Relaxed crystal structures

MgGaON (Pca21), relaxed in r2SCAN:
{"group": "Pca2_1", "cell": {"a": 5.605, "b": 6.443, "c": 5.193}, "sites": [["Mg", "4a", 0.0857, 0.1283, 0], ["Ga", "4a", 0.0879, 0.6137, 0.007], ["O", "4a", 0.0744, 0.131, 0.6138], ["N", "4a", 0.0921, 0.6186, 0.6375]]}

AlSiCN (Pca21), relaxed in r2SCAN:
{"group": "Pca2_1", "cell": {"a": 5.358, "b": 6.162, "c": 5.036}, "sites": [["Al", "4a", 0.0857, 0.1279, 0], ["Si", "4a", 0.082, 0.6217, 0.012], ["N", "4a", 0.0742, 0.1312, 0.6171], ["C", "4a", 0.0931, 0.6181, 0.6412]]}

Zn2AlO2N (Pca21), relaxed in r2SCAN:
{"group": "Pca2_1", "cell": {"a": 5.497, "b": 9.601, "c": 5.122}, "sites": [["Al", "4a", 0.0856, 0.0769, 0], ["Zn", "4a", 0.0854, 0.4134, -0.0156], ["Zn", "4a", 0.0753, 0.7643, -0.0016], ["N", "4a", 0.0981, 0.0717, 0.6339], ["O", "4a", 0.0726, 0.4152, 0.5985], ["O", "4a", 0.0693, 0.7628, 0.5985]]}
